Relaxed structures from a DFT study of randomly placed O atoms on N sites in TaN (P-6m2); 11.8 per 100 lattice sites, or 24% of the N sites

They can include metastable forms, forms that only their symmetry keeps from distorting, and reference structures, such as a clean host or a free molecule. Many lattices were held, and may come from another functional. Learned potentials proposed many of the starting structures, and made any amorphous part.

A periodic cell (78 N, 24 O and 102 Ta atoms), relaxed in PBEsol with the lattice free:
204
Lattice="8.7477 0.003 -8.7246 5.8326 10.1028 5.8137 7.2864 -7.5765 8.7239" pbc="T T T"
Ta 10.213 2.508 -5.867
Ta 8.737 0.008 -5.815
N 8.73 -1.677 -4.365
N 11.649 -1.685 -4.356
N 7.269 0.859 -4.371
N 10.199 0.873 -4.365
O 8.748 3.385 -4.399
O 11.659 3.386 -4.387
Ta 10.188 -2.526 -2.913
Ta 13.101 -2.533 -2.921
Ta 2.896 0.014 -2.852
Ta 5.835 -0.007 -2.891
Ta 8.737 0.01 -2.919
Ta 11.662 0.008 -2.914
Ta 7.261 2.527 -2.9
Ta 10.197 2.517 -2.883
Ta 13.14 2.518 -2.897
Ta 11.657 5.046 -2.905
Ta 8.748 5.057 -2.905
Ta 13.12 7.596 -2.887
Ta 14.574 10.1 -2.9
N 13.116 -4.195 -1.457
N 8.725 -1.686 -1.466
N 11.657 -1.681 -1.462
O 14.583 -1.685 -1.463
N 7.275 0.847 -1.461
N 10.195 0.847 -1.465
N 13.137 0.831 -1.47
N 5.804 3.37 -1.459
N 8.738 3.374 -1.464
N 11.662 3.369 -1.481
N 14.593 3.362 -1.464
O 10.207 5.906 -1.462
N 13.106 5.9 -1.467
N 11.641 8.41 -1.464
N 5.839 -1.694 -1.445
N 4.37 0.868 -1.448
N 14.569 8.423 -1.446
Ta 10.21 2.529 -0.05
Ta 13.116 2.528 -0.082
Ta 11.657 -5.046 -0.013
Ta 14.571 -5.044 -0.007
Ta 7.307 -2.486 -0.017
Ta 10.188 -2.519 -0.012
Ta 13.096 -2.523 0.006
Ta 16.053 -2.537 0.003
Ta 2.908 -0.008 -0.004
Ta 5.845 0.019 -0.041
Ta 8.739 0.009 -0.008
Ta 11.646 -0.002 -0.028
Ta 14.603 0.018 -0.015
Ta 4.391 2.538 -0.001
Ta 7.271 2.523 -0.023
Ta 16.057 2.511 -0.029
Ta 11.715 5.041 -0.03
Ta 5.837 5.056 -0.003
Ta 8.693 5.064 -0.018
Ta 14.572 5.068 -0.022
Ta 10.254 7.631 0.013
Ta 13.105 7.571 -0.002
Ta 16.03 7.579 0.008
N 14.561 -6.735 1.447
N 10.194 -4.203 1.448
N 13.103 -4.199 1.438
N 16.035 -4.216 1.437
N 11.653 -1.67 1.441
N 14.571 -1.662 1.431
N 17.508 -1.668 1.424
N 7.274 0.851 1.449
N 10.218 0.887 1.449
O 13.112 0.896 1.431
N 16.03 0.859 1.433
O 14.541 3.346 1.43
N 2.929 3.36 1.439
O 11.668 3.355 1.438
N 13.107 5.853 1.45
N 2.938 -1.669 1.475
O 5.837 -1.669 1.47
N 8.718 -1.679 1.451
N 1.466 0.837 1.455
O 4.397 0.831 1.463
N 5.845 3.352 1.45
O 8.783 3.374 1.459
N 17.488 3.356 1.453
N 7.308 5.899 1.473
O 10.208 5.853 1.473
N 16.02 5.877 1.451
O 8.72 8.431 1.497
N 11.642 8.437 1.456
Ta 16.057 -2.511 2.843
Ta 8.772 -5.054 2.935
Ta 14.548 -5.057 2.876
Ta 11.658 -5.023 2.878
Ta 4.359 -2.532 2.946
Ta 7.285 -2.524 2.934
Ta 10.213 -2.531 2.879
Ta 13.105 -2.526 2.874
Ta 2.903 -0.005 2.935
Ta 8.745 0.036 2.878
Ta 11.644 -0.002 2.919
Ta 14.584 0.008 2.868
Ta 17.497 -0.036 2.89
Ta 4.398 2.549 2.902
Ta 7.27 2.52 2.929
Ta 16.061 2.531 2.901
Ta 18.952 2.536 2.922
Ta 5.855 5.038 2.891
Ta 11.692 5.026 2.923
Ta 17.485 5.048 2.907
Ta 8.705 5.061 2.945
Ta 14.594 5.059 2.905
Ta 10.243 7.62 2.935
Ta 13.103 7.594 2.878
Ta 5.856 0.009 2.95
Ta 10.222 2.525 2.962
Ta 13.124 2.536 2.982
Ta 7.295 7.536 2.976
N 13.126 -4.205 4.346
N 11.655 -1.683 4.349
O 14.591 -1.69 4.327
N 17.484 -1.71 4.334
O 16.027 0.822 4.35
O 11.645 -6.738 4.363
N 7.305 -4.205 4.372
N 10.214 -4.206 4.358
N 5.848 -1.685 4.375
O 8.753 -1.678 4.363
N 7.296 0.841 4.365
N 10.198 0.837 4.365
N 13.144 0.826 4.362
N 18.945 0.821 4.354
N 4.377 0.866 4.362
N 5.811 3.38 4.365
N 8.746 3.376 4.381
N 11.675 3.392 4.403
N 14.599 3.376 4.37
N 17.49 3.36 4.353
N 20.403 3.371 4.364
O 4.362 5.867 4.362
N 7.285 5.881 4.397
O 10.211 5.892 4.423
O 13.114 5.896 4.393
N 16.017 5.895 4.352
N 5.827 8.398 4.385
N 8.752 8.402 4.392
Ta 5.83 -5.052 5.826
Ta 8.736 -5.058 5.803
Ta 11.679 -5.038 5.803
Ta 7.294 -2.554 5.818
Ta 10.225 -2.514 5.806
Ta 13.1 -2.542 5.821
Ta 5.834 0.012 5.792
Ta 8.751 0.013 5.827
Ta 11.671 0 5.811
Ta 14.54 0.001 5.824
Ta 17.541 -0.015 5.776
Ta 7.294 2.526 5.814
Ta 10.213 2.528 5.828
Ta 13.136 2.529 5.829
Ta 18.939 2.522 5.81
Ta 16.04 2.569 5.813
Ta 5.843 5.034 5.838
Ta 14.609 5.037 5.822
Ta 7.288 7.574 5.843
Ta 10.195 7.591 5.839
Ta 8.738 5.042 5.86
Ta 11.652 5.027 5.863
N 14.594 -1.677 7.245
O 16.054 0.838 7.222
N 8.744 -6.725 7.281
N 7.293 -4.205 7.271
O 10.207 -4.201 7.273
N 8.745 -1.698 7.258
N 11.658 -1.698 7.262
N 7.291 0.826 7.254
N 10.206 0.841 7.263
N 13.14 0.839 7.268
N 8.753 3.363 7.278
N 11.678 3.387 7.287
N 14.583 3.384 7.278
N 17.479 3.374 7.258
N 7.286 5.887 7.283
N 10.221 5.905 7.294
O 13.117 5.911 7.295
Ta 8.732 -5.06 8.739
Ta 10.212 -2.504 8.727
Ta 14.582 -0.058 8.709
Ta 8.729 -0.012 8.685
Ta 11.67 -0.02 8.676
Ta 10.214 2.54 8.71
Ta 13.134 2.545 8.716
Ta 18.954 2.52 8.697
Ta 16.006 2.554 8.702
Ta 8.741 5.046 8.736
Ta 11.649 5.046 8.765
N 11.667 -1.651 10.167
O 10.227 0.837 10.154
O 13.124 0.833 10.195
N 11.667 3.343 10.186
N 14.595 3.347 10.191
N 10.191 5.886 10.19
Ta 10.182 -2.514 11.573
Ta 11.669 0.003 11.654
Ta 13.12 2.534 11.664

A periodic cell (78 N, 24 O and 102 Ta atoms), relaxed in PBEsol with the lattice free:
204
Lattice="5.8289 -10.0975 2.9097 5.8319 0.0038 -11.6312 10.2081 7.5759 5.8143" pbc="T T T"
N 7.283 0.849 -10.182
Ta 7.251 -2.512 -8.756
Ta 8.747 0.007 -8.789
Ta 10.164 2.533 -8.752
Ta 11.659 -10.078 -8.702
Ta 10.208 -7.568 -8.711
Ta 8.764 -5.049 -8.725
Ta 10.211 -2.524 -8.739
Ta 5.82 -0.009 -8.74
N 8.75 -6.713 -7.262
N 11.673 -6.718 -7.266
N 10.187 -4.185 -7.265
N 13.138 -4.198 -7.27
N 5.846 -1.686 -7.26
O 8.724 -1.66 -7.268
N 11.634 -1.666 -7.277
O 7.324 0.823 -7.268
O 10.165 0.834 -7.275
N 13.095 0.864 -7.289
O 11.661 3.356 -7.281
O 7.284 -4.193 -7.249
Ta 14.597 0.037 -5.866
Ta 10.216 -7.569 -5.819
Ta 13.129 -7.545 -5.835
Ta 8.763 -5.048 -5.793
Ta 11.669 -5.038 -5.818
Ta 14.583 -5.047 -5.795
Ta 7.252 -2.518 -5.763
Ta 10.216 -2.528 -5.798
Ta 13.114 -2.52 -5.837
Ta 16.063 -2.502 -5.809
Ta 2.929 0.002 -5.844
Ta 5.814 -0.012 -5.792
Ta 8.746 0 -5.753
Ta 11.659 -0.025 -5.823
Ta 10.189 2.523 -5.776
Ta 13.088 2.505 -5.834
Ta 16.053 2.481 -5.78
Ta 14.554 5.068 -5.8
N 10.224 -9.262 -4.365
N 14.593 -6.754 -4.356
N 8.751 -6.728 -4.366
N 11.686 -6.74 -4.366
N 10.211 -4.2 -4.361
N 13.137 -4.196 -4.363
N 16.054 -4.194 -4.353
N 18.978 -4.228 -4.361
N 8.734 -1.681 -4.353
N 11.689 -1.669 -4.362
O 14.579 -1.654 -4.354
N 7.282 0.837 -4.357
N 10.214 0.834 -4.353
O 13.141 0.837 -4.36
N 4.347 0.854 -4.364
N 8.745 3.375 -4.365
N 11.676 3.352 -4.364
N 13.136 5.886 -4.359
N 16.017 5.899 -4.363
N 7.269 -4.218 -4.342
N 5.812 -1.69 -4.341
N 17.487 -1.675 -4.348
N 16 0.837 -4.342
N 18.965 0.842 -4.344
O 14.544 3.347 -4.334
N 17.489 3.363 -4.346
Ta 7.276 -7.561 -2.949
Ta 10.226 -7.581 -2.938
Ta 13.123 -7.554 -2.892
Ta 5.839 -5.067 -2.864
Ta 11.68 -5.055 -2.934
Ta 8.731 -5.037 -2.942
Ta 14.592 -5.039 -2.908
Ta 17.504 -5.029 -2.89
Ta 4.361 -2.505 -2.872
Ta 7.281 -2.534 -2.889
Ta 10.203 -2.5 -2.925
Ta 13.107 -2.527 -2.892
Ta 16.059 -2.529 -2.887
Ta 18.963 -2.522 -2.904
Ta 2.907 -0.019 -2.909
Ta 5.839 -0.009 -2.925
Ta 8.728 -0.012 -2.923
Ta 11.665 -0.024 -2.908
Ta 14.598 0.027 -2.859
Ta 17.501 0.01 -2.894
Ta 7.285 2.52 -2.92
Ta 10.209 2.542 -2.933
Ta 13.068 2.523 -2.886
Ta 16.052 2.489 -2.911
Ta 11.693 5.037 -2.931
Ta 14.587 5.089 -2.899
O 8.742 -6.723 -1.461
N 11.642 -6.713 -1.464
O 10.192 -4.209 -1.455
N 13.106 -4.204 -1.457
N 16.051 -4.202 -1.452
N 8.749 -1.684 -1.455
N 11.642 -1.681 -1.457
N 14.59 -1.672 -1.455
N 17.502 -1.674 -1.451
N 20.415 -1.676 -1.451
O 4.366 0.838 -1.457
N 7.287 0.829 -1.467
O 10.193 0.844 -1.474
N 13.11 0.848 -1.457
N 8.762 3.369 -1.477
N 11.662 3.385 -1.467
N 13.128 5.895 -1.456
N 5.853 -6.753 -1.436
N 4.347 -4.22 -1.429
N 7.308 -4.225 -1.44
N 2.885 -1.686 -1.445
N 5.818 -1.673 -1.446
N 16.051 0.867 -1.44
O 14.597 3.373 -1.436
Ta 7.279 -7.57 0.045
Ta 10.219 -7.555 -0.009
Ta 5.833 -5.054 0.017
Ta 11.675 -5.052 0.007
Ta 8.735 -5.036 0.039
Ta 14.566 -5.05 -0.027
Ta 4.363 -2.526 0.007
Ta 7.29 -2.524 0.005
Ta 10.204 -2.487 0.016
Ta 13.124 -2.517 -0.003
Ta 16.042 -2.499 -0.021
Ta 18.954 -2.517 -0.001
Ta 2.888 -0.012 0.014
Ta 5.838 -0.005 0.008
Ta 8.713 -0.019 -0.008
Ta 11.688 -0.031 -0.024
Ta 14.595 0.003 -0.016
Ta 17.505 0.009 0
Ta 7.314 2.508 -0.045
Ta 13.059 2.518 -0.024
Ta 16.048 2.489 0.036
Ta 10.211 2.578 -0.018
Ta 8.732 5.042 -0.003
Ta 11.695 5.045 0.008
Ta 14.582 5.091 0.009
N 11.665 -6.745 1.441
N 10.207 -4.181 1.448
N 13.132 -4.201 1.442
O 16.042 -4.206 1.438
N 14.586 -1.675 1.449
N 17.487 -1.684 1.446
N 7.292 0.836 1.433
O 10.218 0.835 1.428
N 4.368 0.853 1.43
N 11.688 3.345 1.445
O 5.835 3.386 1.423
N 8.739 3.351 1.42
N 10.209 5.909 1.434
N 13.126 5.905 1.449
N 7.282 -9.272 1.462
N 5.84 -6.738 1.469
N 8.746 -6.738 1.457
N 4.38 -4.208 1.467
N 7.293 -4.208 1.459
N 2.896 -1.684 1.451
N 5.834 -1.684 1.451
N 8.75 -1.658 1.457
N 11.666 -1.641 1.453
O 13.126 0.849 1.476
N 16.023 0.851 1.459
O 14.558 3.351 1.478
Ta 8.722 5.047 2.842
Ta 7.296 -7.574 2.912
Ta 10.186 -7.554 2.899
Ta 5.836 -5.043 2.919
Ta 8.741 -5.049 2.889
Ta 11.681 -5.032 2.853
Ta 7.294 -2.519 2.908
Ta 10.211 -2.486 2.888
Ta 13.126 -2.507 2.905
Ta 16.017 -2.509 2.899
Ta 5.836 0.005 2.872
Ta 8.729 -0.002 2.926
Ta 11.651 -0.023 2.939
Ta 14.623 -0.016 2.92
Ta 7.324 2.473 2.864
Ta 10.221 2.539 2.868
Ta 13.105 2.549 2.929
Ta 11.681 5.062 2.855
O 10.221 -4.203 4.342
N 13.096 -4.205 4.342
O 8.783 3.383 4.335
N 8.769 -6.703 4.355
N 8.759 -1.684 4.36
N 11.669 -1.673 4.368
N 14.598 -1.666 4.37
O 17.498 -1.658 4.353
N 10.227 0.878 4.363
O 13.126 0.854 4.418
O 11.642 3.374 4.386
O 10.197 5.859 4.352
Ta 11.696 -5.007 5.832
Ta 13.129 -2.521 5.822
Ta 16.015 -2.515 5.818
Ta 11.643 -0.002 5.855
Ta 14.604 -0.014 5.853
Ta 13.14 2.533 5.878
Ta 11.661 5.048 5.856
N 14.59 -1.698 7.279

A periodic cell (78 N, 24 O and 102 Ta atoms), relaxed in PBEsol with the lattice free:
204
Lattice="-7.2859 7.5757 5.8196 -10.2016 -7.5734 -2.9144 1.461 -7.5703 11.6371" pbc="T T T"
O -8.759 -6.735 -1.496
Ta -10.215 -7.592 -0.052
Ta -11.611 -4.987 -0.048
Ta -8.759 -5.001 -0.008
Ta -5.844 -5.046 0.011
Ta -7.307 -2.528 -0.021
Ta -4.36 -2.528 -0.017
O -10.208 -9.217 1.447
O -8.778 -6.761 1.445
N -14.561 -1.703 1.445
N -2.93 -1.673 1.445
N -4.368 0.819 1.44
O -1.451 0.847 1.372
O -11.636 -6.732 1.464
N -5.84 -6.724 1.463
O -13.127 -4.216 1.464
N -10.22 -4.213 1.459
N -7.299 -4.19 1.456
N -4.38 -4.193 1.46
O -11.687 -1.681 1.507
N -8.739 -1.695 1.469
O -5.825 -1.678 1.454
Ta -8.728 -10.121 2.902
Ta -7.263 -7.562 2.908
Ta -11.634 -5.028 2.945
Ta -8.77 -5.029 2.896
Ta -5.822 -5.047 2.89
Ta -2.918 -5.043 2.913
Ta -13.167 -2.515 2.933
Ta -10.164 -2.549 2.92
Ta -7.308 -2.508 2.914
Ta -4.364 -2.529 2.928
Ta -1.476 -2.512 2.883
Ta -14.565 -0.032 2.911
Ta -8.761 -0.016 2.921
Ta -5.806 0.02 2.916
Ta -2.949 -0.013 2.903
Ta -7.299 2.528 2.88
Ta -4.358 2.494 2.858
Ta -10.199 -7.577 2.954
Ta -11.631 0.029 2.978
N -10.18 -9.268 4.346
N -8.728 -6.726 4.343
O -7.244 -9.272 4.357
N -11.653 -6.726 4.354
N -5.833 -6.735 4.359
N -13.112 -4.19 4.368
N -10.185 -4.192 4.365
O -7.288 -4.202 4.375
N -4.382 -4.203 4.361
N -1.461 -4.178 4.361
N -14.565 -1.671 4.371
O -11.643 -1.68 4.41
N -8.738 -1.681 4.387
N -5.842 -1.665 4.37
N -2.905 -1.666 4.365
N -13.118 0.836 4.393
N -10.192 0.832 4.4
O -7.285 0.86 4.383
N -4.372 0.869 4.37
N -11.657 3.375 4.385
N -8.716 3.356 4.373
O -5.823 3.35 4.371
Ta -10.172 -7.572 5.749
Ta -8.73 -10.124 5.798
Ta -4.386 -7.586 5.795
Ta -7.28 -7.544 5.821
Ta -8.777 -5.075 5.802
Ta -5.791 -5.068 5.817
Ta -14.57 -5.045 5.815
Ta -11.656 -5.026 5.783
Ta -2.916 -5.028 5.793
Ta -16.02 -2.515 5.794
Ta -13.127 -2.53 5.842
Ta -10.168 -2.534 5.849
Ta -7.282 -2.477 5.829
Ta -4.387 -2.524 5.819
Ta -1.473 -2.526 5.832
Ta -14.54 -0.019 5.822
Ta -5.815 -0.002 5.847
Ta -2.929 -0.002 5.836
Ta -10.197 2.532 5.836
Ta -8.737 5.055 5.809
Ta -5.826 5.073 5.831
Ta -5.792 -10.096 5.862
Ta -11.658 0.024 5.864
Ta -8.761 -0.005 5.863
Ta -7.3 2.54 5.866
Ta -4.376 2.504 5.861
N -8.737 -11.765 7.245
O -10.214 -9.243 7.217
O -11.647 -6.751 7.192
N -8.757 -6.732 7.219
N -10.182 -4.22 7.247
N -7.28 -9.254 7.253
N -4.356 -9.237 7.279
N -5.814 -6.73 7.266
O -2.914 -6.733 7.267
N -13.102 -4.217 7.252
O -7.276 -4.201 7.276
N -4.383 -4.221 7.272
N -1.475 -4.214 7.262
N -14.582 -1.67 7.274
N -11.649 -1.68 7.28
N -8.735 -1.684 7.29
N -5.843 -1.685 7.284
N -2.934 -1.693 7.267
N -10.206 0.849 7.291
N -4.377 0.836 7.28
N -7.293 0.852 7.29
N -8.747 3.38 7.279
N -5.829 3.378 7.285
N -7.29 5.925 7.254
Ta -10.197 -12.584 8.672
Ta -7.277 -12.605 8.693
Ta -11.693 -10.101 8.7
Ta -8.698 -10.107 8.711
Ta -5.825 -10.089 8.731
Ta -13.13 -7.59 8.701
Ta -7.309 -7.593 8.665
Ta -4.372 -7.594 8.728
Ta -1.439 -7.576 8.733
Ta -10.165 -7.518 8.675
Ta -14.567 -5.061 8.695
Ta -8.752 -5.078 8.698
Ta -11.642 -5.032 8.666
Ta -5.82 -5.048 8.732
Ta -2.925 -5.035 8.736
Ta 0.003 -5.047 8.707
Ta -13.081 -2.519 8.687
Ta -10.198 -2.513 8.717
Ta -4.386 -2.531 8.727
Ta -1.473 -2.531 8.69
Ta -11.655 -0.001 8.736
Ta -8.743 0.007 8.743
Ta -5.837 0.002 8.737
Ta -2.93 -0.013 8.696
Ta -7.288 2.54 8.737
Ta -7.296 -2.518 8.761
N -8.726 -11.786 10.141
O -10.173 -9.191 10.139
N -5.842 -11.775 10.181
N -13.105 -9.234 10.152
N -7.299 -9.219 10.171
N -4.381 -9.238 10.184
N -14.539 -6.724 10.164
O -11.602 -6.678 10.184
O -8.809 -6.726 10.218
O -5.863 -6.743 10.185
N -2.931 -6.733 10.173
N 0.002 -6.731 10.157
O -10.226 -4.256 10.207
N -7.32 -4.252 10.194
N -15.983 -4.201 10.167
O -13.063 -4.213 10.177
N -4.389 -4.225 10.177
N -1.464 -4.186 10.159
N -11.664 -1.714 10.187
N -8.752 -1.694 10.191
N -5.841 -1.685 10.183
N -2.912 -1.677 10.163
N -10.202 0.846 10.183
N -7.287 0.848 10.186
N -4.362 0.836 10.173
N -5.833 3.385 10.181
Ta -11.708 -10.07 11.598
Ta -8.703 -10.122 11.624
Ta -13.13 -7.597 11.626
Ta -4.354 -7.559 11.635
Ta -1.472 -7.579 11.597
Ta -14.558 -5.061 11.643
Ta -2.917 -5.048 11.623
Ta -7.293 -2.529 11.642
Ta -4.378 -2.527 11.624
Ta -8.726 -0.002 11.618
Ta -5.827 0.003 11.63
Ta -7.286 2.533 11.631
Ta -7.306 -7.604 11.7
Ta -10.168 -7.543 11.699
Ta -8.732 -5.057 11.71
Ta -11.638 -5.032 11.704
Ta -5.839 -5.044 11.657
Ta -10.197 -2.503 11.671
N -14.55 -6.743 13.075
N -5.826 -6.75 13.102
N -13.091 -4.209 13.107
N -10.197 -4.209 13.134
N -7.283 -4.209 13.109
N -4.374 -4.208 13.08
N -1.442 -4.195 13.061
N -8.742 -1.666 13.094
N -5.826 -1.678 13.081
N -7.293 0.849 13.081
O -11.639 -6.745 13.17
N -8.757 -6.745 13.151
Ta -7.275 -2.523 14.545
Ta -4.363 -2.507 14.513
Ta -5.821 0.005 14.526
Ta -11.652 -5.027 14.597
Ta -8.736 -5.047 14.582
Ta -10.195 -2.515 14.559
N -8.733 -1.683 15.994
N -5.81 -1.69 15.984
Ta -5.824 -0.013 17.385
